Relaxed structures: I-43d Cu15Si4(100) on Fm-3m TiN(100)

1 cell of Cu15Si4(100) on 10 of TiN(100), with [001] along [01-2]; the film is strained by −1.3% and −1.3% in the plane and +1.6% along its normal. The learned potential PET-MAD placed the film on the substrate, for up to three pairs of terminations. DFT then relaxed up to 6 Å on each side of the interface, with the rest of the substrate held and the rest of the film rigid, and the same atoms of each slab alone.

The interface (75 Cu, 60 N, 20 Si and 60 Ti atoms), relaxed in r2SCAN+rVV10:
215
Lattice="2.9929 8.9787 0 -8.9787 2.9929 0 0 0 38.4" pbc="T T F"
N -8.977 2.992 7.233
N -5.984 2.992 7.233
N -2.991 2.992 7.233
N 0.001 2.992 7.233
N -5.984 5.985 7.233
N -2.991 5.985 7.233
N 0.001 5.985 7.233
N -5.984 8.978 7.233
N -2.991 8.978 7.233
N 0.001 8.978 7.233
Ti -1.496 1.494 7.415
Ti -7.482 4.487 7.415
Ti -4.489 4.487 7.415
Ti -1.496 4.487 7.415
Ti 1.497 4.487 7.415
Ti -4.489 7.48 7.415
Ti -1.496 7.48 7.415
Ti 1.497 7.48 7.415
Ti -4.489 10.473 7.415
Ti -1.496 10.473 7.415
N -1.497 1.495 9.396
Ti -5.988 2.991 9.416
Ti -2.995 2.991 9.416
Ti -0.002 2.991 9.416
N -7.482 4.488 9.396
N -4.49 4.488 9.396
N -1.497 4.488 9.396
N 1.496 4.488 9.396
Ti -5.988 5.984 9.416
Ti -2.995 5.984 9.416
Ti -0.002 5.984 9.416
N -4.49 7.48 9.396
N -1.497 7.481 9.396
N 1.496 7.481 9.396
Ti -5.988 8.977 9.416
Ti -2.995 8.977 9.416
Ti -0.002 8.977 9.416
Ti 2.991 8.977 9.416
N -4.49 10.473 9.396
N -1.497 10.473 9.396
Ti -1.499 1.496 11.496
N -5.986 2.992 11.526
N -2.993 2.992 11.526
N 0 2.992 11.526
Ti -7.485 4.489 11.496
Ti -4.492 4.489 11.496
Ti -1.499 4.489 11.496
Ti 1.494 4.489 11.496
N -5.986 5.984 11.526
N -2.993 5.984 11.526
N 0 5.984 11.526
Ti -4.492 7.482 11.496
Ti -1.499 7.482 11.496
Ti 1.494 7.482 11.496
N -5.986 8.977 11.526
N -2.993 8.977 11.526
N 0 8.977 11.526
N 2.992 8.977 11.526
Ti -4.492 10.475 11.496
Ti -1.499 10.475 11.496
N -4.489 1.497 13.604
N -1.5 1.496 13.608
Ti -8.975 3 13.643
Ti -5.986 2.988 13.648
Ti -2.994 2.991 13.649
Ti -0.005 2.995 13.648
N -7.484 4.489 13.593
N -4.489 4.487 13.609
N -1.501 4.487 13.602
N 1.492 4.489 13.606
Ti -5.994 5.977 13.641
Ti -2.996 5.988 13.645
Ti -0.008 5.985 13.623
N -4.492 7.481 13.603
N -1.498 7.481 13.591
N 1.496 7.482 13.604
Ti -5.987 8.978 13.647
Ti -2.988 8.978 13.621
Ti -0.001 8.975 13.646
N -4.489 10.474 13.606
Ti -4.493 1.501 15.718
Ti -1.517 1.507 15.726
Ti -7.485 4.488 15.7
Ti -4.474 4.476 15.729
Ti -1.499 4.483 15.716
Ti 1.476 4.49 15.717
N -0.006 5.985 15.748
Ti -4.481 7.484 15.713
Ti -1.498 7.482 15.708
Ti 1.485 7.48 15.714
N -5.988 8.978 15.75
N -2.991 8.978 15.75
Ti -4.473 10.472 15.719
N -0.007 0.001 15.76
N -5.985 2.997 15.765
N -2.995 2.992 15.791
N -0.007 2.987 15.765
N -5.984 5.983 15.757
N -2.995 5.98 15.764
N -0.002 8.984 15.766
Ti -5.985 3.025 17.808
Ti -0.011 2.956 17.808
Ti -8.956 3.053 17.794
N -7.486 4.489 17.838
N -1.498 4.474 17.849
N 1.495 4.485 17.801
Ti -6.024 5.931 17.79
Ti -2.968 5.989 17.8
N -4.513 7.473 17.786
N -1.499 7.481 17.767
N 1.517 7.49 17.79
Ti -5.987 8.979 17.754
Ti -0.025 8.976 17.805
N -4.493 10.477 17.801
N -4.494 1.508 17.852
N -1.506 1.488 17.871
Ti -2.99 2.99 17.903
N -4.487 4.496 17.86
Ti -0.046 5.975 17.863
Ti -2.95 8.98 17.869
Cu -4.717 7.301 19.739
Cu -7.477 7.493 19.747
Cu 1.714 7.657 19.741
Cu -4.493 10.454 19.744
Cu -4.455 4.727 19.945
Cu -4.861 1.762 20.044
Cu -1.575 1.255 20.052
Cu -1.104 4.178 20.08
Si -0.05 6.282 20.453
Si -2.965 8.666 20.468
Cu -2.475 6.292 20.603
Cu -0.542 8.628 20.616
Cu 0.49 2.324 20.815
Cu -6.444 3.617 20.817
Cu -3.024 3.021 20.923
Si -6.206 6.127 21.227
Cu -5.975 8.978 21.21
Si -5.758 11.8 21.239
Cu 0.801 4.773 22.06
Cu -4.176 7.253 22.136
Cu 1.184 7.671 22.129
Cu -3.784 10.223 22.068
Si -3.109 1.156 22.438
Si -2.898 4.834 22.472
Cu -0.943 6.396 22.564
Cu -2.075 8.574 22.577
Cu -4.694 2.988 22.711
Cu -1.293 2.981 22.656
Cu -7.241 3.358 23.1
Cu -7.749 5.667 23.107
Cu -0.797 0.666 23.313
Cu -5.224 5.309 23.319
Cu -6.18 7.649 23.567
Cu -5.797 10.318 23.571
Si 0.99 6.209 24.066
Cu -2.723 6.632 24.117
Cu -0.269 8.339 24.097
Si -4.004 8.753 24.063
Cu -1.103 4.763 24.405
Cu -1.911 10.18 24.432
Cu -2.511 1.775 24.749
Cu -3.506 4.223 24.768
Si -0.252 2.529 24.916
Si -5.765 3.448 24.922
Cu -8.251 3.373 25.299
Cu -6.741 5.603 25.3
Cu -4.597 6.883 25.547
Cu 1.577 8.079 25.546
Cu -6 8.977 25.674
Cu 0.885 4.583 25.8
Cu -3.906 10.379 25.8
Cu -0.395 6.726 26.046
Cu -2.625 8.235 26.047
Si -2.524 5.758 26.426
Si -0.496 9.206 26.428
Cu -4.245 2.532 26.522
Cu -1.767 3.451 26.521
Cu -1.184 1.127 26.873
Cu -4.83 4.856 26.873
Cu 0.703 2.612 27.218
Cu -6.718 3.371 27.218
Si -6.214 6.99 27.299
Si -5.786 10.965 27.298
Cu 1.67 6.053 27.762
Cu -4.69 8.907 27.759
Cu -0.621 5.096 27.905
Cu -2.4 9.864 27.906
Cu -1.509 7.48 28.058
Cu -3.866 6.666 28.177
Cu 0.847 8.294 28.177
Cu -3.129 1.59 28.521
Cu -2.886 4.389 28.519
Si -1.051 2.758 28.887
Si -4.963 3.228 28.886
Cu -8.653 3.77 28.852
Cu -6.34 5.205 28.854
Cu 1.144 4.046 29.231
Cu -4.168 10.912 29.23
Si 0.183 6.431 29.751
Cu 2.362 7.355 29.809
Cu -5.387 7.6 29.805
Si -3.203 8.527 29.752
Cu -2.236 6.382 30.105
Cu -0.782 8.575 30.106
Cu -1.636 0.818 30.363
Cu -4.377 5.165 30.363
Cu -3.007 2.991 30.514
Cu -0.914 4.427 30.523
Cu -2.105 10.534 30.518
Cu 0.401 2.241 30.875
Cu -6.41 3.738 30.876
Si -8.549 2.883 31.231
Cu 1.755 5.351 31.193
Si -6.441 6.09 31.24
Cu -4.778 9.604 31.188

The strained slab of I-43d Cu15Si4(100) alone (75 Cu and 20 Si atoms), relaxed in r2SCAN+rVV10:
95
Lattice="2.9929 8.9787 0 -8.9787 2.9929 0 0 0 25.6" pbc="T T F"
Cu 1.284 4.34 7.1
Cu -4.219 10.666 7.123
Si 0.096 6.351 7.315
Cu -5.244 7.66 7.311
Si -3.101 8.635 7.326
Cu -6.593 9.973 7.294
Cu -2.281 6.442 7.657
Cu -0.768 8.498 7.705
Cu -1.58 1.012 8.044
Cu -2.989 3.055 8.047
Cu -4.455 5.059 8.047
Cu -5.019 1.674 8.12
Cu -0.902 4.35 8.191
Cu -6.419 3.735 8.341
Cu 0.418 2.252 8.352
Si -5.587 11.743 8.708
Si -6.444 6.195 8.774
Cu -4.805 9.328 9.044
Cu 1.662 5.569 9.105
Cu 1.066 7.893 9.246
Cu -4 7.076 9.352
Si -2.76 4.968 9.685
Cu -0.794 6.376 9.675
Cu -2.263 8.707 9.692
Si -0.244 10.011 9.67
Cu -4.409 3.1 10.047
Cu -1.621 2.896 10.071
Cu -3.682 11.078 10.321
Cu 0.686 3.806 10.402
Cu -7.48 4.451 10.465
Cu -0.892 0.651 10.63
Cu -5.118 5.336 10.654
Cu -6.04 7.602 10.874
Cu -5.953 10.364 10.875
Si 0.971 6.215 11.316
Cu -0.383 8.263 11.325
Si -4.008 8.76 11.312
Cu -2.604 6.724 11.361
Cu -1.124 4.829 11.685
Cu -1.888 10.149 11.709
Cu -3.461 4.223 12.048
Cu -2.548 1.742 12.051
Si -0.245 2.501 12.139
Si -5.785 3.468 12.119
Cu -8.257 3.375 12.546
Cu -6.748 5.605 12.546
Cu -4.603 6.885 12.793
Cu 1.571 8.08 12.792
Cu -6.006 8.979 12.919
Cu 0.879 4.585 13.046
Cu -3.912 10.381 13.046
Cu -0.401 6.728 13.292
Cu -2.631 8.237 13.293
Si -2.53 5.76 13.672
Si -0.502 9.207 13.674
Cu -4.251 2.533 13.768
Cu -1.773 3.453 13.766
Cu -1.19 1.129 14.119
Cu -4.836 4.857 14.119
Cu 0.697 2.614 14.464
Cu -6.724 3.373 14.464
Si -6.22 6.992 14.545
Si -5.792 10.967 14.544
Cu 1.664 6.054 15.008
Cu -4.696 8.909 15.005
Cu -0.627 5.098 15.151
Cu -2.406 9.866 15.152
Cu -1.516 7.482 15.304
Cu -3.872 6.668 15.423
Cu 0.841 8.296 15.423
Cu -3.135 1.592 15.767
Cu -2.892 4.391 15.765
Si -1.057 2.76 16.133
Si -4.97 3.229 16.132
Cu -8.659 3.772 16.098
Cu -6.346 5.206 16.1
Cu 1.138 4.048 16.477
Cu -4.175 10.914 16.477
Si 0.177 6.433 16.997
Si -3.209 8.529 16.998
Cu 2.356 7.357 17.055
Cu -5.393 7.601 17.051
Cu -2.242 6.384 17.351
Cu -0.788 8.577 17.352
Cu -1.642 0.819 17.609
Cu -4.383 5.167 17.609
Cu -3.013 2.993 17.76
Cu -0.92 4.429 17.769
Cu -2.111 10.536 17.764
Cu 0.395 2.243 18.121
Cu -6.416 3.74 18.122
Cu 1.749 5.353 18.439
Cu -4.784 9.606 18.434
Si -8.555 2.885 18.477
Si -6.447 6.091 18.486

The interface (75 Cu, 60 N, 20 Si and 60 Ti atoms), relaxed in r2SCAN+rVV10:
215
Lattice="2.9929 8.9787 0 -8.9787 2.9929 0 0 0 38.4" pbc="T T F"
N -8.977 2.992 7.303
N -5.984 2.992 7.303
N -2.991 2.992 7.303
N 0.001 2.992 7.303
N -5.984 5.985 7.303
N -2.991 5.985 7.303
N 0.001 5.985 7.303
N -5.984 8.978 7.303
N -2.991 8.978 7.303
N 0.001 8.978 7.303
Ti -1.496 1.494 7.486
Ti -7.482 4.487 7.486
Ti -4.489 4.487 7.486
Ti -1.496 4.487 7.486
Ti 1.497 4.487 7.486
Ti -4.489 7.48 7.486
Ti -1.496 7.48 7.486
Ti 1.497 7.48 7.486
Ti -4.489 10.473 7.486
Ti -1.496 10.473 7.486
N -1.497 1.495 9.466
Ti -5.988 2.991 9.486
Ti -2.995 2.991 9.486
Ti -0.002 2.991 9.486
N -7.482 4.488 9.466
N -4.49 4.488 9.466
N -1.497 4.488 9.466
N 1.496 4.488 9.466
Ti -5.988 5.984 9.486
Ti -2.995 5.984 9.486
Ti -0.002 5.984 9.486
N -4.49 7.48 9.466
N -1.497 7.481 9.466
N 1.496 7.481 9.466
Ti -5.988 8.977 9.486
Ti -2.995 8.977 9.486
Ti -0.002 8.977 9.486
Ti 2.991 8.977 9.486
N -4.49 10.473 9.466
N -1.497 10.473 9.466
Ti -1.499 1.496 11.567
N -5.986 2.992 11.596
N -2.993 2.992 11.596
N 0 2.992 11.596
Ti -7.485 4.489 11.567
Ti -4.492 4.489 11.567
Ti -1.499 4.489 11.567
Ti 1.494 4.489 11.567
N -5.986 5.984 11.596
N -2.993 5.984 11.596
N 0 5.984 11.596
Ti -4.492 7.482 11.567
Ti -1.499 7.482 11.567
Ti 1.494 7.482 11.567
N -5.986 8.977 11.596
N -2.993 8.977 11.596
N 0 8.977 11.596
N 2.992 8.977 11.596
Ti -4.492 10.475 11.567
Ti -1.499 10.475 11.567
N -1.499 1.492 13.657
Ti -5.985 2.993 13.723
Ti -3.003 2.987 13.716
Ti 0.002 2.995 13.709
N -7.485 4.486 13.669
N -4.492 4.486 13.681
N -1.496 4.484 13.673
N 1.495 4.492 13.682
Ti -5.986 5.986 13.709
Ti -2.995 5.981 13.709
Ti 0.004 5.989 13.714
N -4.488 7.486 13.673
N -1.497 7.482 13.67
N 1.496 7.484 13.668
Ti -5.987 8.978 13.719
Ti -2.988 8.984 13.723
Ti -0.004 8.976 13.719
N -4.489 10.475 13.682
N -1.498 10.472 13.675
Ti -5.985 11.966 13.71
Ti -1.488 1.479 15.761
N -5.977 2.991 15.845
N -2.992 2.981 15.822
N 0.005 2.98 15.803
Ti -7.473 4.47 15.777
Ti -4.497 4.495 15.813
Ti -1.487 4.477 15.787
Ti 1.496 4.492 15.803
N -5.986 5.99 15.784
N -2.994 5.99 15.762
N -0.004 5.989 15.823
Ti -4.497 7.512 15.779
Ti -1.503 7.48 15.784
Ti 1.498 7.485 15.777
N -5.988 8.993 15.825
N -2.994 8.987 15.844
N -0.005 8.977 15.823
Ti -4.48 10.489 15.802
Ti -1.507 10.473 15.792
N -5.982 11.964 15.822
Ti -3.012 6.01 17.736
Ti -2.953 2.89 17.848
Ti 0.003 2.859 17.805
N -1.493 4.46 17.848
Ti -5.992 6.018 17.814
N -4.466 1.492 17.926
N -1.501 1.477 17.865
Ti -6.01 2.988 17.92
N -7.47 4.486 17.897
N 1.47 4.502 17.932
Ti -0.031 6.056 17.86
N -4.513 7.523 17.909
N 1.476 7.484 17.902
Ti -2.953 8.984 17.898
Ti 0.016 8.975 17.855
Ti 2.948 8.977 17.889
Ti -5.954 9.07 17.863
N -4.442 4.505 17.953
N -1.512 7.465 17.972
N -4.484 10.496 18.006
Cu -1.178 4.186 19.737
Si 1.512 4.553 19.764
Si -4.403 4.912 19.764
Cu -2.069 6.739 19.939
Cu -4.876 7.499 19.986
Cu -4.538 10.797 20.091
Cu -6.625 5.44 20.331
Cu 0.212 1.057 20.501
Cu -3.81 1.323 20.505
Cu -5.49 3.157 20.702
Cu -2.858 9.091 20.73
Cu -6.571 9.533 20.662
Cu 1.244 8.791 20.752
Cu 0.009 5.81 21.055
Si -1.844 2.363 21.18
Cu -2.74 4.719 21.402
Si -0.851 7.995 21.406
Cu 0.374 3.307 21.571
Cu -3.415 6.994 21.935
Cu -6.503 7.497 22.082
Si -7.187 4.02 22.213
Cu -5.112 5.248 22.213
Si -4.663 9.037 22.178
Cu -5.765 11.145 22.359
Cu -3.155 10.886 22.585
Cu -3.803 2.923 22.703
Cu 0.924 7.21 22.825
Cu 0.128 9.634 22.874
Cu -0.483 1.455 23.053
Cu -1.304 6.302 23.214
Cu -2.236 8.678 23.214
Cu -1.51 3.673 23.305
Si 0.603 4.82 23.645
Si -3.37 5.256 23.755
Cu -7.041 5.769 23.774
Cu -4.841 7.275 23.876
Cu -6.272 9.206 24.084
Cu -5.527 3.849 24.194
Cu -7.861 3.258 24.486
Si -4.595 1.59 24.588
Si 1.836 8.509 24.575
Cu -3.934 9.743 24.559
Cu -2.124 1.658 24.972
Cu -0.602 8.424 24.972
Cu 0.016 2.931 25.238
Cu -2.787 7.12 25.238
Cu -1.386 5.025 25.365
Cu -3.48 3.624 25.491
Cu 0.708 6.428 25.491
Cu -4.76 5.767 25.738
Cu -6.99 7.276 25.738
Si -6.896 4.805 26.128
Si -4.854 8.24 26.127
Cu -6.12 2.489 26.212
Cu -5.628 10.555 26.213
Cu -0.23 0.914 26.57
Cu -2.541 9.135 26.571
Cu -3.649 1.645 26.924
Cu 0.878 8.405 26.923
Si -1.608 3.034 26.959
Si -1.164 7.016 26.959
Cu 0.004 4.982 27.391
Cu -2.772 5.063 27.395
Cu -5.042 4.156 27.633
Cu -6.708 8.888 27.633
Cu -5.878 6.521 27.806
Cu 0.748 2.714 27.901
Cu -3.523 7.33 27.895
Cu -7.283 3.411 28.189
Cu -4.465 9.628 28.187
Cu -1.715 1.276 28.573
Si -5.401 1.805 28.573
Si 2.629 8.245 28.572
Cu -1.056 8.774 28.573
Cu -3.289 3.084 28.95
Cu 0.513 6.962 28.946
Cu -1 3.788 29.203
Cu -1.776 6.262 29.204
Si 1.391 4.596 29.492
Si -4.165 5.455 29.493
Cu -6.639 5.432 29.889
Cu -5.113 7.615 29.883
Cu 0.263 1.077 30.122
Cu -3.034 8.969 30.119
Cu -5.329 3.456 30.244
Cu -6.429 9.588 30.245
Cu -4.38 11.006 30.213
Cu 1.135 8.747 30.574
Cu -0.914 10.28 30.574
Si -1.749 2.143 30.923
Si -1.026 7.906 30.924
Cu -2.57 4.369 30.962
Cu -0.201 5.679 30.957
Cu 0.309 3.273 31.154
Cu -3.084 6.775 31.154

The strained slab of I-43d Cu15Si4(100) alone (75 Cu and 20 Si atoms), relaxed in r2SCAN+rVV10:
95
Lattice="2.9929 8.9787 0 -8.9787 2.9929 0 0 0 25.6" pbc="T T F"
Si 1.517 4.593 7.082
Si -4.27 5.457 7.08
Cu -0.722 3.79 7.154
Cu -2.031 6.26 7.155
Cu -6.617 5.44 7.453
Cu -5.114 7.603 7.455
Cu 0.176 1.135 7.835
Cu -2.928 8.917 7.838
Cu -4.371 11.011 7.845
Cu -5.191 3.401 7.981
Cu -6.541 9.641 7.984
Cu 1.217 8.786 8.225
Cu -0.973 10.243 8.222
Cu -2.773 4.39 8.517
Cu 0.019 5.659 8.519
Si -1.833 2.219 8.57
Si -0.919 7.831 8.57
Cu 0.576 3.208 9.114
Cu -3.329 6.841 9.114
Si -7.133 3.985 9.462
Cu -5.175 5.38 9.473
Cu -6.557 7.661 9.474
Si -4.598 9.056 9.462
Cu -2.949 10.88 9.813
Cu -5.786 11.139 9.818
Cu -3.681 2.898 10.178
Cu 0.928 7.152 10.178
Cu 0.119 9.514 10.291
Cu -0.488 1.438 10.447
Cu -2.267 8.61 10.449
Cu -1.451 3.724 10.578
Cu -1.303 6.326 10.579
Si 0.62 4.813 11.043
Si -3.374 5.237 11.043
Cu -6.978 5.748 11.136
Cu -4.755 7.294 11.136
Cu -5.501 3.853 11.472
Cu -6.232 9.189 11.474
Cu -7.832 3.271 11.833
Cu -3.902 9.775 11.831
Si -4.599 1.543 11.913
Si 1.845 8.506 11.914
Cu -2.126 1.658 12.32
Cu -0.629 8.393 12.321
Cu 0.025 2.931 12.562
Cu -2.779 7.119 12.561
Cu -1.378 5.025 12.688
Cu -3.472 3.623 12.815
Cu 0.716 6.427 12.815
Cu -4.752 5.767 13.061
Cu -6.982 7.276 13.062
Cu -6.112 2.489 13.536
Si -6.888 4.805 13.452
Si -4.846 8.24 13.451
Cu -5.62 10.555 13.536
Cu -0.221 0.913 13.893
Cu -2.533 9.135 13.894
Cu -3.641 1.644 14.247
Cu 0.886 8.404 14.247
Si -1.6 3.033 14.282
Si -1.155 7.015 14.282
Cu 0.012 4.982 14.715
Cu -2.764 5.062 14.718
Cu -5.034 4.156 14.957
Cu -6.699 8.888 14.956
Cu -5.87 6.52 15.13
Cu 0.756 2.713 15.225
Cu -3.515 7.33 15.218
Cu -7.275 3.41 15.512
Cu -4.457 9.627 15.51
Cu -1.707 1.275 15.897
Si -5.393 1.805 15.897
Si 2.637 8.244 15.895
Cu -1.048 8.773 15.897
Cu -3.281 3.083 16.274
Cu 0.522 6.962 16.269
Cu -0.992 3.787 16.527
Cu -1.768 6.261 16.527
Si 1.399 4.595 16.816
Si -4.157 5.454 16.817
Cu -6.631 5.431 17.213
Cu -5.105 7.614 17.207
Cu 0.271 1.077 17.446
Cu -3.026 8.969 17.443
Cu -4.372 11.005 17.537
Cu -5.321 3.455 17.568
Cu -6.421 9.587 17.569
Cu -3.899 1.3 17.897
Cu 1.143 8.746 17.898
Si -1.741 2.142 18.247
Si -1.018 7.906 18.247
Cu -2.561 4.369 18.285
Cu -0.193 5.678 18.281
Cu 0.318 3.272 18.477
Cu -3.076 6.774 18.478

The interface (75 Cu, 60 N, 20 Si and 60 Ti atoms), relaxed in r2SCAN+rVV10:
215
Lattice="2.9929 8.9787 0 -8.9787 2.9929 0 0 0 38.4" pbc="T T F"
N -8.977 2.992 7.23
N -5.984 2.992 7.23
N -2.991 2.992 7.23
N 0.001 2.992 7.23
N -5.984 5.985 7.23
N -2.991 5.985 7.23
N 0.001 5.985 7.23
N -5.984 8.978 7.23
N -2.991 8.978 7.23
N 0.001 8.978 7.23
Ti -1.496 1.494 7.413
Ti -7.482 4.487 7.413
Ti -4.489 4.487 7.413
Ti -1.496 4.487 7.413
Ti 1.497 4.487 7.413
Ti -4.489 7.48 7.413
Ti -1.496 7.48 7.413
Ti 1.497 7.48 7.413
Ti -4.489 10.473 7.413
Ti -1.496 10.473 7.413
N -1.497 1.495 9.393
Ti -5.988 2.991 9.414
Ti -2.995 2.991 9.414
Ti -0.002 2.991 9.414
N -7.482 4.488 9.393
N -4.49 4.488 9.393
N -1.497 4.488 9.393
N 1.496 4.488 9.393
Ti -5.988 5.984 9.414
Ti -2.995 5.984 9.414
Ti -0.002 5.984 9.414
N -4.49 7.48 9.393
N -1.497 7.481 9.393
N 1.496 7.481 9.393
Ti -5.988 8.977 9.414
Ti -2.995 8.977 9.414
Ti -0.002 8.977 9.414
Ti 2.991 8.977 9.414
N -4.49 10.473 9.393
N -1.497 10.473 9.393
Ti -1.499 1.496 11.494
N -5.986 2.992 11.523
N -2.993 2.992 11.523
N 0 2.992 11.523
Ti -7.485 4.489 11.494
Ti -4.492 4.489 11.494
Ti -1.499 4.489 11.494
Ti 1.494 4.489 11.494
N -5.986 5.984 11.523
N -2.993 5.984 11.523
N 0 5.984 11.523
Ti -4.492 7.482 11.494
Ti -1.499 7.482 11.494
Ti 1.494 7.482 11.494
N -5.986 8.977 11.523
N -2.993 8.977 11.523
N 0 8.977 11.523
N 2.992 8.977 11.523
Ti -4.492 10.475 11.494
Ti -1.499 10.475 11.494
N -4.488 1.498 13.586
N -1.495 1.495 13.593
Ti -5.979 2.993 13.647
Ti -3.002 2.984 13.643
Ti 0.001 3.005 13.646
N -7.486 4.487 13.606
N -4.49 4.494 13.596
N -1.498 4.491 13.597
N 1.496 4.492 13.624
Ti -2.987 5.985 13.626
N -4.484 7.485 13.6
N -1.493 7.482 13.585
N 1.501 7.49 13.614
Ti -2.984 8.992 13.641
Ti 0 8.982 13.644
Ti 2.991 8.978 13.643
N -4.491 10.48 13.592
Ti -5.998 5.99 13.651
Ti 0.017 5.985 13.652
Ti -5.991 8.978 13.658
Ti -4.476 1.495 15.689
Ti -1.475 1.491 15.704
N -5.975 2.997 15.747
N -2.996 2.99 15.746
N -0.001 2.997 15.744
Ti -7.498 4.485 15.727
Ti -4.476 4.524 15.703
Ti -1.501 4.488 15.709
N -5.992 5.992 15.742
N -2.987 5.997 15.711
Ti -4.485 7.494 15.707
Ti -1.485 7.462 15.696
Ti 1.505 7.495 15.74
N -2.982 8.992 15.736
Ti -4.506 10.494 15.707
N -8.977 2.994 15.771
Ti 1.479 4.491 15.756
N 0.009 5.988 15.765
N -5.991 8.985 15.765
N 0.005 8.983 15.756
Ti -5.96 5.987 17.745
Ti 0.004 0.018 17.848
N -4.489 1.504 17.813
N -1.507 1.486 17.835
Ti -5.97 2.937 17.768
Ti -0.105 2.919 17.783
Ti -3.024 2.964 17.778
N -7.464 4.495 17.815
N -4.485 4.508 17.825
N -1.508 4.458 17.814
Ti -2.968 5.995 17.759
Ti -0.057 6.047 17.814
N -4.508 7.516 17.784
N -1.474 7.51 17.768
Ti -2.917 9.006 17.751
Ti -0.004 9.012 17.816
Ti -5.899 9.078 17.774
N -4.463 10.489 17.822
N 1.514 7.467 17.927
N 1.478 4.478 18.04
Cu -7.168 4.565 19.722
Cu -4.416 7.639 19.675
Si 1.043 4.233 19.843
Cu -4.443 4.89 19.804
Cu -1.605 4.158 19.945
Cu 1.785 7.535 19.953
Si -2.458 6.369 20.277
Cu -2.189 0.734 20.535
Cu -0.146 6.148 20.532
Cu -0.238 2.234 20.715
Cu -3.729 2.631 20.658
Cu -1.335 8.462 20.69
Cu -2.832 10.429 20.892
Cu -8.229 2.75 20.958
Cu -6.261 6.278 21.167
Si -4.85 9.336 21.305
Si -5.762 3.817 21.433
Cu -7.071 8.562 21.718
Cu -3.195 4.765 21.922
Cu -4.001 7.038 21.851
Cu -0.152 4.226 22.224
Si 0.631 7.779 22.156
Si -2.031 2.715 22.302
Cu -1.528 6.594 22.438
Cu -0.616 9.812 22.634
Cu -0.921 0.695 22.675
Cu -7.631 4.717 22.691
Cu -6.799 2.3 23.021
Cu -2.926 8.902 22.986
Cu -6.145 10.386 23.146
Cu -4.368 3.107 23.263
Cu -5.386 5.399 23.41
Cu -5.234 8.162 23.497
Cu 0.425 6.052 23.849
Si -7.271 6.96 23.792
Cu -1.864 4.496 23.982
Si -3.287 6.511 23.983
Cu -0.352 2.617 24.234
Cu -1.101 7.955 24.377
Cu -2.692 1.984 24.646
Cu 1.24 8.472 24.649
Si -8.437 3.328 24.658
Si -2.023 10.239 24.72
Cu -6.007 3.377 25.138
Cu -4.513 10.152 25.099
Cu -3.856 4.668 25.38
Cu -6.66 8.856 25.379
Cu -5.259 6.762 25.506
Cu -7.353 5.361 25.633
Cu -3.165 8.164 25.632
Cu 0.346 4.511 25.879
Cu -1.884 6.02 25.879
Si -1.777 3.552 26.248
Cu -1.006 1.249 26.343
Si 0.269 6.987 26.291
Cu -0.496 9.314 26.356
Cu -4.117 2.664 26.724
Cu 2.541 7.9 26.699
Cu -3.001 10.149 27.05
Cu -7.532 3.401 27.077
Si -5.467 4.8 27.141
Si -5.032 8.758 27.095
Cu -6.682 6.873 27.469
Cu -3.96 6.719 27.618
Cu -1.658 7.669 27.722
Cu 0.082 2.895 27.773
Cu -0.683 5.337 27.925
Cu -3.079 4.505 27.97
Cu 1.672 6.145 28.148
Cu -2.18 2.193 28.297
Cu 0.594 8.376 28.38
Si -0.317 0.569 28.702
Cu -5.663 2.993 28.706
Si -1.245 10.021 28.712
Cu -5.008 10.488 28.694
Cu -7.029 4.933 29.057
Cu -3.352 8.763 29.097
Cu -5.586 7.831 29.353
Si 0.963 4.222 29.623
Si -2.406 6.351 29.595
Cu -4.547 5.375 29.692
Cu -1.501 4.15 29.904
Cu -0.007 6.347 30.073
Cu -3.662 2.984 30.164
Cu -2.298 0.918 30.345
Cu 2.035 7.806 30.321
Cu -0.14 2.209 30.357
Cu -1.286 8.348 30.361
Cu -7.768 3.051 30.619
Cu -2.684 10.51 30.757
Si -4.873 9.66 31.013
Si -5.666 3.892 31.102
Cu -6.414 6.131 31.095
Cu -3.964 7.441 31.073
Cu -6.91 8.554 31.24
